Relaxed structures: P-3m1 Ge2Sb2Te5(0001) on P21 HfZrO4(001) [ferroelectric hafnia (100)]

5 cells of Ge2Sb2Te5(0001) on 3 of HfZrO4(001), with [1-100] along [110]; the film is strained by +1.0% and −2.8% in the plane and +1.1% along its normal. The learned potential PET-MAD placed the film on the substrate, for up to three pairs of terminations. DFT then relaxed up to 6 Å on each side of the interface, with the rest of the substrate held and the rest of the film rigid, and the same atoms of each slab alone.

The strained slab of P-3m1 Ge2Sb2Te5(0001) alone (20 Ge, 20 Sb and 50 Te atoms), relaxed in r2SCAN+rVV10:
90
Lattice="5.0394 5.0603 0 -10.0787 5.0603 0 0 0 46.08" pbc="T T F"
Te -0.409 1.631 7.112
Te -3.437 4.665 7.112
Te 0.597 5.678 7.112
Te -6.456 7.703 7.11
Te -2.427 8.717 7.114
Sb -5.143 2.956 8.834
Sb -1.109 3.969 8.833
Sb 2.922 4.98 8.832
Sb -8.162 5.995 8.834
Sb -4.133 7.005 8.833
Te -2.806 2.251 10.868
Te 1.224 3.264 10.869
Te -5.83 5.288 10.871
Te -1.799 6.3 10.869
Te -4.82 9.336 10.868
Ge -0.496 1.542 12.543
Ge -3.519 4.578 12.543
Ge 0.512 5.59 12.543
Ge -6.543 7.614 12.543
Ge -2.511 8.627 12.543
Te -5.189 2.884 14.28
Te -1.157 3.896 14.28
Te 2.874 4.908 14.28
Te -8.212 5.92 14.28
Te -4.181 6.932 14.28
Ge -2.853 2.211 16.021
Ge 1.178 3.223 16.021
Ge -5.877 5.247 16.021
Ge -1.845 6.259 16.021
Ge -4.869 9.296 16.021
Te -0.5 1.52 17.696
Te -3.523 4.556 17.696
Te 0.508 5.568 17.696
Te -6.547 7.592 17.696
Te -2.515 8.604 17.696
Sb -5.212 2.869 19.747
Sb -1.181 3.881 19.747
Sb 2.851 4.893 19.747
Sb -8.236 5.905 19.747
Sb -4.204 6.917 19.747
Te -2.866 2.177 21.465
Te 1.165 3.189 21.465
Te -5.89 5.213 21.465
Te -1.858 6.225 21.465
Te -4.882 9.261 21.465
Te -0.46 1.569 24.621
Te -3.483 4.606 24.621
Te 0.548 5.618 24.621
Te -6.507 7.642 24.621
Te -2.476 8.654 24.621
Sb -5.184 2.907 26.342
Sb -1.153 3.919 26.342
Sb 2.879 4.931 26.342
Sb -8.208 5.943 26.342
Sb -4.176 6.955 26.342
Te -2.829 2.221 28.394
Te 1.202 3.233 28.394
Te -5.853 5.257 28.394
Te -1.822 6.269 28.394
Te -4.845 9.306 28.394
Ge -0.496 1.542 30.072
Ge -3.519 4.578 30.072
Ge 0.512 5.59 30.072
Ge -6.543 7.614 30.072
Ge -2.511 8.627 30.072
Te -5.189 2.884 31.808
Te -1.157 3.896 31.808
Te 2.874 4.908 31.808
Te -8.212 5.92 31.808
Te -4.181 6.932 31.808
Ge -2.853 2.211 33.55
Ge 1.178 3.223 33.55
Ge -5.877 5.247 33.55
Ge -1.845 6.259 33.55
Ge -4.869 9.296 33.55
Te -0.516 1.5 35.218
Te -3.54 4.536 35.218
Te 0.492 5.548 35.218
Te -6.564 7.572 35.218
Te -2.532 8.584 35.218
Sb -5.244 2.824 37.252
Sb -1.212 3.836 37.252
Sb 2.819 4.848 37.252
Sb -8.267 5.86 37.252
Sb -4.236 6.872 37.252
Te -2.909 2.115 38.97
Te 1.122 3.127 38.97
Te -5.933 5.151 38.97
Te -1.901 6.163 38.97
Te -4.925 9.199 38.97

The interface (20 Ge, 24 Hf, 96 O, 20 Sb, 50 Te and 24 Zr atoms), relaxed in r2SCAN+rVV10:
234
Lattice="5.0394 5.0603 0 -10.0787 5.0603 0 0 0 69.12" pbc="T T F"
O 0.007 1.216 7.081
O -5.032 6.276 7.081
O 0.007 6.276 7.081
O -7.593 3.902 7.271
O -2.554 3.902 7.271
O 2.485 3.902 7.271
Hf -3.832 2.496 8.01
Hf 1.207 2.496 8.01
Hf -3.832 7.556 8.01
Hf -6.269 5.092 8.193
Hf -1.23 5.092 8.193
Hf 3.809 5.092 8.193
O -2.33 1.572 8.877
O -7.369 6.633 8.877
O -2.33 6.633 8.877
O -4.938 3.769 9.118
O 0.101 3.769 9.118
O -4.938 8.83 9.118
O 0.096 1.246 9.664
O -4.943 6.306 9.664
O 0.096 6.306 9.664
O -7.303 4.206 10.006
O -2.263 4.206 10.006
O 2.776 4.206 10.006
Zr -1.208 2.51 10.621
Zr -6.247 7.57 10.621
Zr -1.208 7.57 10.621
Zr -8.889 5.065 10.912
Zr -3.85 5.065 10.912
Zr 1.189 5.065 10.912
O -2.867 1.769 11.502
O -7.906 6.83 11.502
O -2.867 6.83 11.502
O -5.218 3.786 11.936
O -0.178 3.786 11.936
O -5.218 8.846 11.936
O -0.197 1.26 12.24
O -5.236 6.321 12.24
O -0.196 6.321 12.24
O -7.907 4.335 12.718
O -2.868 4.335 12.718
O 2.172 4.335 12.718
Hf -3.877 2.516 13.24
Hf 1.163 2.516 13.24
Hf -3.877 7.576 13.24
Hf -6.209 5.046 13.576
Hf -1.169 5.046 13.576
Hf 3.87 5.046 13.576
O -2.178 1.805 14.098
O -7.218 6.865 14.098
O -2.179 6.865 14.098
O -4.838 3.782 14.623
O 0.201 3.782 14.623
O -4.838 8.843 14.623
O 0.192 1.254 14.793
O -4.847 6.314 14.793
O 0.192 6.314 14.793
O -7.185 4.362 15.336
O -2.145 4.362 15.336
O 2.894 4.362 15.336
Zr -1.181 2.51 15.866
Zr -6.22 7.57 15.866
Zr -1.181 7.57 15.866
Zr -8.904 5.04 16.197
Zr -3.864 5.04 16.197
Zr 1.175 5.04 16.197
O -2.9 1.832 16.727
O -7.939 6.892 16.727
O -2.9 6.892 16.727
O -5.237 3.784 17.27
O -0.197 3.784 17.27
O -5.237 8.844 17.27
O -0.206 1.252 17.44
O -5.246 6.313 17.44
O -0.206 6.313 17.44
O -7.906 4.335 17.965
O -2.866 4.335 17.965
O 2.173 4.335 17.965
Hf -3.876 2.516 18.487
Hf 1.164 2.516 18.487
Hf -3.876 7.576 18.487
Hf -6.208 5.046 18.823
Hf -1.168 5.046 18.823
Hf 3.871 5.046 18.823
O -2.177 1.805 19.345
O -7.217 6.865 19.345
O -2.177 6.865 19.345
O -4.837 3.782 19.87
O 0.202 3.782 19.87
O -4.837 8.843 19.87
O 0.193 1.254 20.04
O -4.846 6.314 20.04
O 0.193 6.314 20.04
O -7.183 4.362 20.583
O -2.144 4.362 20.583
O 2.895 4.362 20.583
Zr -1.18 2.51 21.113
Zr -6.219 7.57 21.113
Zr -1.18 7.57 21.113
Zr -8.902 5.04 21.443
Zr -3.863 5.04 21.443
Zr 1.176 5.04 21.443
O -2.899 1.832 21.974
O -7.938 6.892 21.974
O -2.899 6.892 21.974
O -5.229 3.793 22.462
O -0.191 3.792 22.464
O -5.228 8.851 22.461
O -0.189 1.25 22.773
O -5.227 6.312 22.777
O -0.183 6.313 22.781
O -7.88 4.288 23.195
O -2.839 4.29 23.192
O 2.2 4.281 23.193
Hf -3.854 2.546 23.757
Hf 1.179 2.538 23.761
Hf -3.858 7.601 23.759
Hf -6.24 5.047 24.084
Hf -1.196 5.046 24.086
Hf 3.837 5.044 24.079
O -2.289 1.671 24.656
O -7.325 6.736 24.671
O -2.282 6.74 24.665
O -4.924 3.769 25.015
O 0.129 3.779 25.017
O -4.922 8.834 25.011
O 0.089 1.231 25.525
O -4.944 6.285 25.538
O 0.082 6.277 25.562
O -2.292 4.142 25.793
O -7.328 4.152 25.81
O 2.753 4.154 25.822
Zr -1.24 2.552 26.48
Zr -6.244 7.635 26.486
Zr -1.236 7.621 26.485
Zr -3.828 5.015 26.677
Zr 1.2 5.01 26.7
Zr -8.858 5.056 26.676
O -2.585 1.421 27.407
O -7.59 6.486 27.417
O -2.575 6.46 27.415
O -5.022 3.729 27.609
O -0.007 3.701 27.611
O -4.996 8.814 27.605
Te 0.278 0.962 30.14
Te -2.735 4.003 30.147
Te 1.312 5.017 30.195
Te -5.721 6.978 30.179
Te -1.764 8.077 30.198
Sb -2.051 1.644 31.872
Sb 1.981 2.626 31.875
Sb -5.076 4.67 31.879
Sb -1.072 5.686 31.894
Sb -4.072 8.717 31.876
Te -4.349 2.358 33.937
Te -0.317 3.391 33.916
Te 3.684 4.405 33.928
Te -7.384 5.41 33.923
Te -3.346 6.427 33.925
Ge 0.382 1.052 35.602
Ge -2.642 4.088 35.602
Ge 1.389 5.1 35.602
Ge -5.666 7.124 35.602
Ge -1.634 8.136 35.602
Te -1.981 1.735 37.339
Te 2.051 2.747 37.339
Te -5.004 4.771 37.339
Te -0.973 5.783 37.339
Te -3.996 8.819 37.339
Ge -4.316 2.407 39.08
Ge -0.285 3.419 39.08
Ge 3.747 4.431 39.08
Ge -7.34 5.443 39.08
Ge -3.308 6.455 39.08
Te 0.386 1.074 40.756
Te -2.638 4.111 40.756
Te 1.393 5.122 40.756
Te -5.662 7.147 40.756
Te -1.63 8.159 40.756
Sb -1.957 1.749 42.806
Sb 2.074 2.762 42.806
Sb -4.981 4.786 42.806
Sb -0.949 5.798 42.806
Sb -3.973 8.834 42.806
Te -4.303 2.441 44.524
Te -0.271 3.454 44.524
Te 3.76 4.466 44.524
Te -7.327 5.478 44.524
Te -3.295 6.49 44.524
Te 0.346 1.025 47.681
Te -2.678 4.061 47.681
Te 1.354 5.073 47.681
Te -5.702 7.097 47.681
Te -1.67 8.109 47.681
Sb -1.985 1.711 49.402
Sb 2.046 2.723 49.402
Sb -5.009 4.747 49.402
Sb -0.977 5.759 49.402
Sb -4.001 8.795 49.402
Te -4.34 2.397 51.453
Te -0.308 3.409 51.453
Te 3.723 4.421 51.453
Te -7.363 5.433 51.453
Te -3.332 6.445 51.453
Ge 0.382 1.052 53.131
Ge -2.642 4.088 53.131
Ge 1.389 5.1 53.131
Ge -5.666 7.124 53.131
Ge -1.634 8.136 53.131
Te -1.981 1.735 54.867
Te 2.051 2.747 54.867
Te -5.004 4.771 54.867
Te -0.973 5.783 54.867
Te -3.996 8.819 54.867
Ge -4.316 2.407 56.609
Ge -0.285 3.419 56.609
Ge 3.747 4.431 56.609
Ge -7.34 5.443 56.609
Ge -3.308 6.455 56.609
Te 0.402 1.094 58.277
Te -2.621 4.13 58.277
Te 1.41 5.142 58.277
Te -5.645 7.166 58.277
Te -1.614 8.178 58.277
Sb -1.926 1.795 60.311
Sb 2.106 2.807 60.311
Sb -4.949 4.831 60.311
Sb -0.918 5.843 60.311
Sb -3.941 8.879 60.311
Te -4.26 2.504 62.03
Te -0.229 3.516 62.03
Te 3.803 4.528 62.03
Te -7.284 5.54 62.03
Te -3.252 6.552 62.03
